Relaxed structures from a DFT study of the reaction Si-CH3 + HBr → Si-Br + CH4 of one molecule with one Si-CH3 bond in organosilicate glass (SiCOH) with two methyl groups to three Si (modelled as Si27C18O45H54)

They can include metastable forms, forms that only their symmetry keeps from distorting, and reference structures, such as a clean host or a free molecule. Many lattices were held, and may come from another functional. Learned potentials proposed many of the starting structures, and made any amorphous part.

A cell of the film after the reaction, with the volatile product taken out (1 Br, 17 C, 51 H, 45 O and 27 Si atoms), relaxed in r2SCAN+rVV10:
141
Lattice="12.579 0.0609 0.2249 0.062 11.8359 0.0011 0.2299 -0.0009 12.4264" pbc="T T T"
O 0.976 9.717 0.239
C 11.462 2.86 0.29
H 7.349 8.207 0.423
O 8.195 11.179 0.412
O 11.952 0.1 0.537
H 2.913 4.251 0.51
C 6.493 8.882 0.529
Si 2.507 9.228 0.469
Si 4.377 11.758 0.604
H 9.007 5.918 0.785
O 3.404 10.508 0.896
Si 2.192 1.989 1.126
O 3.656 1.29 1.159
H 5.745 8.386 1.157
C 10.871 9.402 1.208
Si 12.329 10.506 1.234
C 2.355 3.8 1.335
H 5.997 6.135 1.26
Si 7.014 10.469 1.301
H 11.586 2.986 1.372
H 1.369 4.274 1.39
H 5.511 4.442 1.45
H 10.644 6.2 1.399
O 5.776 11.522 1.377
H 2.13 7.032 1.541
H 9.974 9.921 1.548
H 9.871 4.624 1.622
C 9.693 5.703 1.611
H 4.365 5.74 1.813
C 2.58 7.989 1.83
C 5.414 5.447 1.879
H 11.038 8.532 1.85
H 3.607 7.799 2.156
O 1.252 1.391 2.296
H 2.885 4.011 2.267
O 0.215 10.798 2.544
H 9.011 1.871 2.61
H 2.033 8.372 2.699
O 7.619 10.242 2.788
O 8.505 7.78 3.143
Si 8.975 6.226 3.218
Si 0.437 0.388 3.253
O 7.679 5.291 3.56
Si 6.05 5.423 3.601
C 8.841 1.705 3.681
H 8.436 0.695 3.79
O 11.623 1.168 3.861
Si 8.212 9.203 3.89
H 10.53 10.038 3.931
H 8.081 2.422 4.006
H 2.821 5.381 3.976
H 1.063 5.336 4.239
O 5.427 4.16 4.407
O 10.058 6.049 4.433
O 5.673 6.783 4.436
O 1.332 0.113 4.574
Si 10.409 1.949 4.597
O 10.797 3.538 4.669
C 2.036 5.394 4.737
C 9.744 9.845 4.667
O 7.063 8.949 5.029
H 4.984 1.284 5.247
H 2.099 6.361 5.248
H 9.573 10.763 5.235
O 1.936 2.572 5.292
H 10.119 9.084 5.362
Si 10.324 4.855 5.495
Si 6.39 7.608 5.638
H 6.664 1.651 5.673
Si 1.585 1.09 5.836
Si 5.283 3.617 5.947
C 5.62 1.818 5.959
Si 2.256 4.035 5.957
O 10.322 1.422 6.146
O 8.973 4.511 6.327
O 7.553 6.71 6.324
O 3.791 3.998 6.509
O 11.503 5.301 6.521
H 7.406 11.073 6.539
O 0.253 1.095 6.736
O 2.784 0.54 6.759
O 5.297 7.968 6.762
H 5.472 1.378 6.948
O 6.364 4.404 6.881
H 11.645 9.337 6.985
Si 7.726 5.263 7.066
H 12.652 7.887 7.051
O 1.212 4.228 7.204
Si 11.344 1.57 7.394
O 4.103 10.19 7.353
H 8.81 10.462 7.428
H 8.375 0.355 7.454
C 7.995 11.192 7.455
C 12.072 8.587 7.661
Si 12.211 4.51 7.775
O 11.409 3.092 7.928
O 1.539 10.395 7.897
Si 2.937 11.188 7.853
Si 4.879 8.922 7.988
H 11.245 8.033 8.114
O 10.838 0.554 8.542
Si 0.518 9.406 8.68
O 6.172 9.467 8.801
C 8.072 5.495 8.857
Si 6.927 10.914 8.91
O 5.786 0.287 9.042
H 4.14 2.887 8.984
H 8.788 6.31 9.009
O 3.922 8.1 8.983
H 8.487 4.584 9.3
O 3.272 11.772 9.323
C 12.062 5.394 9.374
H 7.154 5.752 9.396
H 12.574 6.358 9.383
H 2.51 5.462 9.551
H 11.012 5.547 9.641
O 1.363 8.39 9.626
O 12.125 10.382 9.84
Si 4.51 0.686 9.977
C 4.255 2.502 10.004
Si 11.439 11.832 9.964
H 12.515 4.766 10.148
Si 2.81 7.835 10.135
O 7.777 10.851 10.304
H 5.098 3.02 10.472
C 2.727 6.029 10.463
O 12.411 1.092 10.562
H 3.339 2.745 10.552
H 3.692 5.68 10.848
O 10.187 11.658 10.967
H 1.959 5.79 11.205
Br 7.954 2.022 11.273
Si 8.636 11.723 11.343
O 4.796 0.046 11.441
O 3.267 8.636 11.476
H 6.285 9.039 11.964
Si 12.668 1.41 12.141
O 1.688 1.606 12.135
H 11.998 3.789 12.228
H 10.626 2.711 12.512
H 10.921 9.048 12.613

A cell of the film after the gas was taken out (18 C, 54 H, 45 O and 27 Si atoms), relaxed in r2SCAN+rVV10:
144
Lattice="12.579 0.0609 0.2249 0.062 11.8359 0.0011 0.2299 -0.0009 12.4264" pbc="T T T"
C 11.435 2.723 0.225
H 7.471 8.268 0.193
C 6.581 8.896 0.311
O 0.957 9.464 0.257
O 8.157 11.285 0.267
O 12.212 11.824 0.308
H 2.907 4.314 0.441
Si 2.552 9.191 0.373
Si 4.354 11.783 0.456
H 9.063 5.904 0.693
O 3.287 10.602 0.688
H 5.855 8.342 0.915
O 3.681 1.338 1.016
Si 2.211 2.028 0.986
H 6.053 6.102 1.132
C 10.805 9.475 1.083
Si 12.359 10.436 1.122
Si 7.024 10.488 1.125
O 5.721 11.463 1.25
H 11.648 2.891 1.287
C 2.354 3.833 1.253
H 1.362 4.292 1.319
H 5.583 4.405 1.339
H 10.686 6.233 1.32
H 9.956 10.086 1.394
C 9.746 5.712 1.528
H 2.443 7.029 1.54
H 9.954 4.639 1.552
H 4.419 5.694 1.673
H 10.87 8.601 1.737
C 5.47 5.414 1.753
C 2.854 8.02 1.761
H 3.911 7.905 2.015
O 1.257 1.383 2.12
H 2.88 4.024 2.192
O 0.203 10.807 2.425
H 9.035 1.929 2.48
O 7.618 10.241 2.617
H 2.345 8.4 2.654
O 8.516 7.785 3.027
Si 0.451 0.403 3.107
Si 9.003 6.24 3.123
C 8.863 1.725 3.544
O 7.714 5.293 3.462
Si 6.082 5.42 3.483
H 8.474 0.706 3.618
O 11.651 1.208 3.729
Si 8.201 9.223 3.739
H 10.51 10.076 3.788
H 8.092 2.421 3.89
H 2.856 5.426 3.903
H 1.096 5.37 4.156
O 5.46 4.162 4.299
O 10.079 6.08 4.346
O 5.679 6.786 4.296
O 1.364 0.141 4.418
Si 10.426 1.97 4.471
C 9.724 9.881 4.523
O 10.794 3.562 4.56
C 2.067 5.421 4.66
O 7.038 8.975 4.867
H 9.544 10.8 5.086
H 5.031 1.295 5.158
O 1.963 2.59 5.172
H 2.124 6.379 5.189
H 10.104 9.127 5.223
Si 10.35 4.88 5.401
Si 6.388 7.631 5.491
H 6.711 1.667 5.58
Si 1.604 1.101 5.696
Si 5.32 3.631 5.843
C 5.667 1.834 5.866
Si 2.287 4.043 5.857
O 10.332 1.43 6.014
O 7.569 6.743 6.163
O 9.009 4.557 6.259
O 3.824 4 6.403
O 11.553 5.302 6.409
H 7.382 11.049 6.397
O 2.795 0.539 6.624
O 0.264 1.094 6.582
O 5.304 7.974 6.63
O 6.395 4.435 6.77
H 5.522 1.395 6.856
Si 7.742 5.32 6.949
H 12.655 7.918 6.943
H 11.626 9.354 6.896
O 1.248 4.216 7.112
O 4.094 10.183 7.228
H 8.423 0.274 7.294
Si 11.361 1.567 7.261
H 8.776 10.368 7.25
C 7.995 11.134 7.3
C 12.072 8.606 7.562
Si 12.243 4.502 7.667
Si 2.941 11.196 7.728
O 11.433 3.088 7.803
O 1.533 10.425 7.799
Si 4.877 8.919 7.864
H 11.256 8.039 8.021
O 10.85 0.553 8.407
Si 0.513 9.431 8.581
C 8.043 5.63 8.736
O 6.163 9.459 8.689
H 4.158 2.883 8.791
Si 6.96 10.888 8.785
O 5.835 0.285 8.912
H 8.851 6.356 8.869
O 3.917 8.091 8.853
H 7.145 6.047 9.204
O 3.305 11.788 9.189
H 8.313 4.712 9.268
C 12.073 5.386 9.265
H 12.581 6.353 9.276
H 2.493 5.462 9.439
H 11.018 5.539 9.514
O 1.368 8.418 9.522
O 12.114 10.398 9.742
Si 4.549 0.702 9.824
C 4.308 2.522 9.815
Si 11.437 11.859 9.849
H 7.972 2.092 10.002
Si 2.811 7.84 10.017
H 12.517 4.766 10.051
H 5.168 3.053 10.235
O 7.837 10.836 10.153
C 2.713 6.034 10.346
O 12.445 1.119 10.401
H 3.415 2.785 10.389
H 3.675 5.682 10.736
O 10.192 11.76 10.861
C 7.96 1.746 11.042
H 1.942 5.806 11.091
Si 8.606 11.836 11.181
O 4.834 0.101 11.305
H 6.939 1.845 11.422
O 3.289 8.626 11.36
H 8.598 2.415 11.629
H 6.378 9.059 11.745
Si 12.733 1.376 11.986
O 1.731 1.691 11.969
H 11.81 3.668 12.12
H 10.843 9.13 12.488
H 10.61 2.444 12.564

A cell of the film with the gas or its products, at a minimum along the reaction's path (1 Br, 18 C, 55 H, 45 O and 27 Si atoms), relaxed in r2SCAN+rVV10:
146
Lattice="12.1381 -0.1756 0.0355 -0.1779 12.2876 0.3125 0.0369 0.3095 12.2571" pbc="T T T"
O 1.04 7.335 0.191
H 10.777 5.143 0.369
H 9.256 3.152 0.63
H 3.954 9.656 0.621
C 4.416 10.651 0.603
C 9.814 2.232 0.813
O 1.894 11.858 0.782
H 9.096 1.419 0.964
Si 10.612 9.338 0.975
H 5.418 10.574 1.034
O 4.105 1.092 1.115
O 7.14 4.55 1.102
O 4.896 7.023 1.176
Si 5.515 1.837 1.31
C 11.32 5.194 1.317
H 8.223 8.941 1.285
O 11.686 10.534 1.278
H 8.576 10.678 1.296
H 11.999 4.339 1.351
Si 0.088 6.951 1.458
Si 3.342 11.856 1.486
C 8.938 9.698 1.625
O 11.15 7.979 1.669
O 6.627 0.746 1.795
H 10.363 2.359 1.752
H 10.588 5.092 2.125
O 5.458 3.024 2.419
Si 6.559 4.234 2.613
H 8.923 9.692 2.718
O 1.031 6.858 2.774
Si 5.03 6.895 2.772
O 3.183 11.527 3.07
Si 7.075 -0.001 3.157
O 5.772 5.529 3.18
O 8.682 0.096 3.287
O 5.929 8.14 3.304
H 8.5 2.929 3.366
O 2.152 9.152 3.42
O 6.463 10.725 3.354
O 3.581 6.924 3.474
H 11.548 11.979 3.488
Si 2.117 7.556 3.727
C 7.908 3.763 3.756
H 8.577 4.611 3.937
H 10.979 10.377 3.931
H 1.013 1.194 4.018
Si 2.951 10.356 4.149
Si 5.891 9.473 4.2
H 2.487 2.119 4.318
H 0.929 2.953 4.252
C 11.108 11.399 4.302
H 10.942 6.021 4.389
O 6.372 0.663 4.454
C 1.426 2.033 4.581
H 7.497 3.456 4.722
O 4.382 9.783 4.673
H 10.869 7.749 4.752
Si 9.507 12.084 4.863
H 11.824 11.353 5.129
C 10.976 6.755 5.199
O 1.697 7.33 5.263
O 9.831 1.199 5.353
O 2.167 10.896 5.447
O 6.808 9.249 5.53
H 10.111 6.583 5.85
O 8.789 10.971 5.811
O 4.278 0.16 5.959
Si 5.859 0.474 5.996
H 10.282 4.179 6.025
Si 0.408 6.817 6.119
H 6.857 7.497 6.127
Si 1.258 1.843 6.406
H 5.693 2.859 6.523
O 0.714 5.277 6.553
Si 7.534 10.309 6.584
Br 6.943 6.172 6.709
Si 10.265 1.86 6.778
C 9.808 3.634 6.846
H 8.731 3.8 6.783
Si 2.78 11.638 6.779
H 3.852 5.543 6.884
O 1.869 0.44 6.957
O 11.862 1.698 6.968
C 6.162 1.987 6.99
O 6.451 11.467 6.952
H 7.229 2.179 7.125
O 2.073 3.064 7.109
O 0.317 7.764 7.433
Si 1.729 4.565 7.619
H 8.763 8.566 7.711
H 3.861 9.672 7.749
H 10.171 4.07 7.784
C 3.291 5.514 7.824
O 9.491 1.029 7.944
H 5.716 1.864 7.984
C 8.09 9.364 8.041
H 3.096 6.547 8.131
C 3.168 10.44 8.111
H 2.26 9.943 8.465
H 3.938 5.056 8.582
H 7.255 8.903 8.572
H 8.644 9.997 8.736
H 9.797 6.887 8.892
O 0.883 4.455 9.007
Si -0.034 7.935 9.001
H 3.63 10.943 8.967
O 11.824 9.351 9.266
Si 9.512 0.444 9.452
H 7.135 4.204 9.595
H 10.908 5.682 9.566
C 10.654 6.747 9.56
H 7.048 11.842 9.559
O 1.3 7.523 9.837
O 10.215 11.36 9.757
H 6.153 7.59 9.877
H 2.144 1.807 10.075
H 7.258 1.047 10.203
H 3.395 3.05 10.257
C 7.61 12.395 10.319
O 10.217 1.523 10.433
H 8.104 5.443 10.397
Si 11.293 10.354 10.402
Si 1.164 4.009 10.544
C 7.672 4.444 10.52
H 8.492 3.727 10.623
H 10.338 7.038 10.569
C 2.438 2.691 10.653
C 6.149 7.927 10.92
H 5.904 8.994 10.935
O 0.377 11.386 11.027
O 11.874 3.39 11.215
Si 1.864 6.933 11.226
H 7.598 11.811 11.246
O 3.436 7.271 11.289
H 7.163 7.807 11.316
O 1.649 5.338 11.351
O 10.592 9.491 11.598
Si 11.014 2.112 11.717
H 2.607 2.387 11.689
O 5.215 5.343 11.673
H 4.549 11.258 11.809
Si 6.506 4.376 11.936
Si 4.912 6.941 11.856
O 6.001 2.828 12.158
O 12.059 1.004 12.278
Si 0.426 12.014 12.532

A cell of the film with the gas or its products, at a minimum along the reaction's path (1 Br, 18 C, 55 H, 45 O and 27 Si atoms), relaxed in r2SCAN+rVV10:
146
Lattice="12.1381 -0.1756 0.0355 -0.1779 12.2876 0.3125 0.0369 0.3095 12.2571" pbc="T T T"
O 11.614 0.407 0.104
H 3.759 9.832 0.31
H 9.086 3.155 0.431
O 0.993 7.13 0.426
C 4.23 10.817 0.416
Si 0.181 11.526 0.354
H 10.81 4.872 0.598
C 9.537 2.193 0.683
H 8.736 1.451 0.773
O 1.669 11.904 0.779
H 5.219 10.683 0.861
O 6.932 4.544 1.063
O 3.805 1.158 1.196
Si 10.563 9.098 1.194
Si 5.235 1.886 1.304
O 4.418 6.798 1.315
O 11.688 10.269 1.424
Si 3.136 11.887 1.436
C 11.348 4.937 1.548
H 12.061 4.109 1.578
H 8.626 10.545 1.579
O 6.343 0.763 1.697
H 9.997 2.3 1.67
Si 0.052 6.729 1.69
H 8.175 8.836 1.677
O 11.077 7.728 1.884
C 8.954 9.562 1.933
O 5.269 3.054 2.433
H 10.619 4.8 2.353
Si 6.416 4.225 2.595
Si 4.826 6.82 2.869
O 0.99 6.682 3.011
H 9.018 9.605 3.026
O 3.044 11.378 2.97
Si 6.765 -0.001 3.051
H 11.297 0.811 3.063
O 5.742 8.133 3.146
O 6.311 10.704 3.136
O 5.698 5.522 3.246
O 8.337 0.271 3.275
H 8.354 2.873 3.285
H 10.99 11.344 3.255
O 2.051 9.03 3.589
C 7.817 3.743 3.669
H 8.52 4.58 3.747
O 3.51 6.845 3.807
C 10.927 12.183 3.948
H 1.544 1.191 3.981
Si 2.017 7.453 3.976
Si 5.808 9.461 4.046
Si 2.883 10.3 4.147
O 5.907 0.514 4.325
H 1.263 2.923 4.256
Si 9.467 0.031 4.428
H 2.835 2.205 4.628
H 10.791 5.691 4.575
O 4.347 9.795 4.647
C 1.753 2.025 4.654
H 7.472 3.506 4.679
H 10.748 7.454 4.721
H 11.72 12.07 4.688
H 11.491 9.864 5.2
C 10.819 6.521 5.287
O 6.834 9.274 5.286
O 9.41 1.311 5.43
O 2.16 10.955 5.417
O 1.515 7.274 5.498
O 8.838 10.965 5.558
H 9.935 6.453 5.931
Si 5.743 0.401 5.952
Si 0.22 6.625 6.261
C 11.511 9.852 6.29
Si 7.563 10.314 6.299
Si 1.217 1.746 6.399
H 5.515 2.786 6.406
H 9.945 4.142 6.499
O 11.745 1.597 6.61
H 7.208 2.265 6.559
O 0.591 5.074 6.601
H 0.314 9.601 6.589
O 4.051 12.311 6.631
H 10.685 9.258 6.674
H 11.422 10.869 6.676
Si 10.15 1.729 6.827
C 6.173 1.986 6.765
O 6.543 11.473 6.771
Si 2.649 11.523 6.872
O 1.72 0.325 7.013
H 3.679 5.423 6.986
O 1.902 2.907 7.31
C 9.72 3.448 7.314
H 8.667 3.56 7.586
Si 1.569 4.432 7.739
O 0.047 7.423 7.656
H 6.041 1.902 7.848
H 3.605 9.475 7.803
O 9.621 0.643 7.914
C 3.122 5.406 7.929
Br 8.138 9.138 8.053
C 2.841 10.194 8.12
H 10.329 3.742 8.176
H 2.9 6.442 8.207
H 1.903 9.651 8.271
H 3.772 4.986 8.705
H 9.532 6.605 9.044
O 0.712 4.383 9.129
H 3.141 10.609 9.088
Si 11.798 7.522 9.23
O 11.499 9.121 9.402
Si 9.408 0.288 9.478
H 6.864 4.182 9.563
H 6.905 11.812 9.561
C 10.349 6.521 9.769
C 7.627 0.188 9.93
H 7.153 1.175 9.908
H 10.618 5.463 9.851
H 2.027 1.688 10.07
H 3.289 2.929 10.14
O 0.987 7.366 10.058
O 9.934 11.144 10.084
O 10.139 1.466 10.332
H 6.103 7.945 10.254
H 7.924 5.344 10.365
C 7.434 4.373 10.48
C 2.37 2.573 10.619
H 8.21 3.606 10.557
Si 1.08 3.876 10.636
Si 11.058 10.115 10.586
H 9.979 6.869 10.74
O 0.184 11.155 11.128
O 3.252 7.26 11.267
C 5.995 8.055 11.338
H 7.335 12.083 11.26
O 11.844 3.174 11.359
Si 1.71 6.796 11.367
O 1.585 5.185 11.47
H 5.784 9.106 11.548
H 2.625 2.275 11.638
O 5.038 5.387 11.617
Si 10.829 1.96 11.716
H 4.39 11.544 11.667
H 6.961 7.809 11.796
O 10.465 9.228 11.825
Si 6.278 4.374 11.904
Si 4.676 6.939 11.966
O 5.682 2.864 12.14

A cell of the film after the reaction, with the volatile product taken out (1 Br, 17 C, 51 H, 45 O and 27 Si atoms), relaxed in r2SCAN+rVV10:
141
Lattice="12.1381 -0.1756 0.0355 -0.1779 12.2876 0.3125 0.0369 0.3095 12.2571" pbc="T T T"
O 0.979 7.286 0.238
Si 0.241 11.668 0.318
H 10.689 5.129 0.376
C 4.24 10.589 0.619
H 9.147 3.143 0.653
H 3.779 9.595 0.673
C 9.689 2.21 0.825
O 1.737 11.836 0.843
H 8.955 1.408 0.964
H 5.254 10.522 1.023
O 6.976 4.521 1.138
Si 10.504 9.279 1.052
O 3.979 1.031 1.156
Si 5.384 1.787 1.343
C 11.221 5.166 1.331
O 4.539 6.798 1.283
O 11.517 10.531 1.338
H 11.881 4.296 1.37
H 8.148 8.756 1.425
H 8.403 10.508 1.362
Si 0.022 6.9 1.5
Si 3.196 11.804 1.523
O 11.119 7.952 1.744
C 8.825 9.565 1.723
O 6.516 0.712 1.816
H 10.239 2.317 1.765
H 10.477 5.074 2.13
O 5.319 2.972 2.456
Si 6.427 4.174 2.653
O 0.96 6.751 2.817
H 8.829 9.602 2.816
Si 4.845 6.782 2.858
O 3.049 11.459 3.105
O 5.746 8.081 3.234
O 8.539 -0.019 3.323
O 5.666 5.461 3.276
O 6.3 10.652 3.284
H 8.373 2.844 3.359
O 2.064 9.058 3.444
Si 6.754 12.2 3.468
H 11.415 11.97 3.561
O 3.462 6.815 3.686
C 7.8 3.685 3.761
Si 1.992 7.476 3.812
H 8.486 4.525 3.916
H 0.944 1.181 3.979
H 10.898 10.357 4.033
H 0.796 2.934 4.229
Si 5.761 9.398 4.155
Si 2.837 10.278 4.177
H 2.376 2.149 4.332
H 10.764 5.953 4.427
C 10.988 11.39 4.383
O 6.22 0.537 4.468
C 1.312 2.026 4.563
H 7.415 3.383 4.74
O 4.279 9.729 4.697
H 10.689 7.685 4.773
Si 9.361 12.032 4.912
C 10.786 6.695 5.231
H 11.695 11.386 5.219
O 1.491 7.316 5.329
O 9.615 1.164 5.384
O 6.732 9.186 5.437
O 2.037 10.8 5.472
H 9.913 6.537 5.873
O 8.679 10.907 5.887
Si 5.712 0.359 6.012
H 10.05 4.141 6.093
Si 0.209 6.764 6.167
O 3.95 12.367 6.312
Si 1.104 1.809 6.382
H 5.614 2.741 6.548
Si 7.377 10.213 6.518
O 0.539 5.221 6.574
Si 10.095 1.809 6.805
H 3.673 5.519 6.816
Si 2.612 11.574 6.802
O 1.695 0.394 6.921
O 11.7 1.671 6.916
C 9.624 3.58 6.929
H 8.543 3.744 6.941
C 6.061 1.855 7.012
O 6.293 11.33 6.954
H 7.133 2.017 7.144
O 1.916 3.015 7.117
O 0.106 7.688 7.492
Si 1.583 4.521 7.62
C 3.149 5.479 7.777
H 10.047 3.994 7.852
H 3.681 9.647 7.862
O 9.373 0.938 7.972
H 5.614 1.741 8.006
H 2.953 6.507 8.099
C 2.96 10.41 8.174
Br 7.961 9.036 8.265
H 3.819 5.019 8.512
H 2.045 9.908 8.501
O 0.776 4.426 9.031
H 9.674 6.75 8.954
H 3.374 10.94 9.039
Si 11.937 7.694 9.102
O 11.665 9.286 9.329
Si 9.378 0.389 9.496
H 7.033 4.187 9.632
H 10.79 5.615 9.732
C 10.508 6.671 9.659
H 6.934 11.731 9.67
O 1.156 7.472 9.871
O 10.081 11.314 9.854
H 2.004 1.756 10.102
H 7.108 1.016 10.186
H 6.158 7.794 10.175
H 3.269 2.989 10.26
O 10.078 1.513 10.437
C 7.479 12.363 10.378
H 8.019 5.382 10.481
Si 11.15 10.289 10.472
Si 1.053 3.971 10.566
C 7.561 4.392 10.57
H 10.151 7.009 10.639
C 2.314 2.641 10.67
H 8.361 3.652 10.668
O 0.251 11.306 11.089
O 11.755 3.362 11.23
Si 1.762 6.889 11.243
O 3.337 7.233 11.247
C 6.083 7.934 11.258
O 1.551 5.293 11.378
H 5.889 8.995 11.444
H 7.479 11.857 11.351
Si 10.882 2.088 11.722
H 2.493 2.343 11.707
O 5.085 5.292 11.661
H 7.056 7.687 11.697
O 10.468 9.42 11.677
H 4.34 11.174 11.818
Si 4.753 6.87 11.941
Si 6.369 4.33 11.964
O 5.859 2.785 12.192
O 11.92 0.97 12.274

A cell of the film after the reaction, with the volatile product taken out (1 Br, 17 C, 51 H, 45 O and 27 Si atoms), relaxed in r2SCAN+rVV10:
141
Lattice="12.1381 -0.1756 0.0355 -0.1779 12.2876 0.3125 0.0369 0.3095 12.2571" pbc="T T T"
O 0.992 7.278 0.224
Si 0.284 11.675 0.302
H 10.694 5.137 0.369
C 4.305 10.582 0.609
H 9.171 3.117 0.701
H 3.844 9.588 0.66
O 1.798 11.822 0.781
C 9.746 2.204 0.877
H 5.312 10.518 1.027
O 4.023 1.027 1.13
H 9.041 1.385 1.054
Si 10.544 9.297 1.056
O 7.012 4.527 1.151
Si 5.425 1.785 1.335
C 11.227 5.172 1.323
O 4.545 6.794 1.288
O 11.579 10.534 1.334
H 11.886 4.301 1.363
H 8.177 8.828 1.431
H 8.478 10.572 1.399
Si 0.039 6.9 1.491
Si 3.243 11.797 1.49
O 11.146 7.961 1.742
C 8.876 9.612 1.741
O 6.55 0.71 1.823
H 10.319 2.349 1.799
H 10.484 5.082 2.124
O 5.347 2.969 2.448
Si 6.449 4.174 2.66
O 0.981 6.743 2.804
H 8.884 9.629 2.834
Si 4.856 6.778 2.863
O 3.066 11.455 3.071
O 5.757 8.079 3.236
O 5.678 5.458 3.279
O 6.33 10.65 3.289
O 8.551 -0.003 3.362
H 8.396 2.853 3.374
O 2.088 9.052 3.418
Si 6.77 12.201 3.482
H 11.437 12.046 3.635
O 3.475 6.808 3.696
C 7.812 3.685 3.779
Si 2.005 7.474 3.803
H 1.407 1.13 4.019
H 8.49 4.528 3.95
H 10.927 10.412 4.046
H 0.104 2.322 4.138
Si 2.852 10.279 4.149
Si 5.776 9.398 4.154
H 1.791 2.833 4.283
H 10.761 5.979 4.415
C 11.002 11.434 4.429
O 6.209 0.535 4.468
C 1.083 2.037 4.537
O 4.291 9.74 4.684
H 7.419 3.369 4.75
H 10.681 7.709 4.773
Si 9.363 12.046 4.957
C 10.782 6.716 5.224
O 1.488 7.333 5.317
H 11.7 11.411 5.272
O 9.598 1.17 5.446
O 6.736 9.183 5.444
O 2.04 10.806 5.434
H 9.911 6.551 5.866
O 8.679 10.907 5.915
Si 5.699 0.36 6.011
H 10.05 4.145 6.13
Si 0.207 6.779 6.155
O 3.934 12.378 6.307
Si 1.028 1.815 6.376
Si 7.368 10.213 6.53
H 5.584 2.738 6.56
O 0.532 5.232 6.552
H 3.666 5.508 6.782
Si 2.589 11.585 6.772
O 1.656 0.399 6.864
Si 10.059 1.821 6.872
O 11.662 1.668 7.021
C 6.046 1.855 7.014
C 9.603 3.599 6.965
H 8.524 3.775 6.957
O 6.277 11.329 6.954
H 7.117 2.027 7.136
O 1.886 3.012 7.074
O 0.11 7.694 7.487
Si 1.573 4.518 7.592
C 3.148 5.461 7.746
H 10.016 4.02 7.89
H 3.657 9.683 7.878
O 9.31 0.971 8.037
H 5.612 1.73 8.013
H 2.961 6.487 8.079
C 2.912 10.434 8.159
Br 7.934 9.034 8.283
H 3.821 4.99 8.472
H 1.995 9.917 8.455
O 0.772 4.424 9.006
H 9.686 6.766 8.968
H 3.283 10.977 9.035
Si 11.952 7.699 9.099
O 11.677 9.289 9.329
Si 9.356 0.372 9.542
H 7.101 4.163 9.649
H 10.8 5.621 9.733
C 10.525 6.678 9.666
H 6.914 11.713 9.715
O 10.075 11.305 9.835
O 1.178 7.474 9.858
H 1.993 1.745 10.078
H 3.259 2.981 10.207
H 6.167 7.765 10.177
H 7.099 0.961 10.3
C 7.469 12.314 10.442
O 10.066 1.467 10.506
Si 1.047 3.963 10.54
H 8.016 5.431 10.473
Si 11.156 10.298 10.464
C 2.311 2.634 10.636
C 7.608 4.421 10.586
H 10.179 7.017 10.649
H 8.445 3.727 10.71
O 0.253 11.333 11.066
O 11.75 3.352 11.204
Si 1.773 6.879 11.23
O 3.351 7.205 11.244
C 6.091 7.922 11.258
O 1.545 5.284 11.355
H 5.893 8.984 11.427
H 7.486 11.765 11.39
Si 10.907 2.077 11.749
H 2.506 2.342 11.671
O 5.113 5.279 11.676
H 7.066 7.686 11.702
O 10.488 9.438 11.683
H 4.42 11.163 11.807
Si 4.766 6.856 11.947
Si 6.411 4.335 11.974
O 5.922 2.782 12.192
O 11.978 0.985 12.291
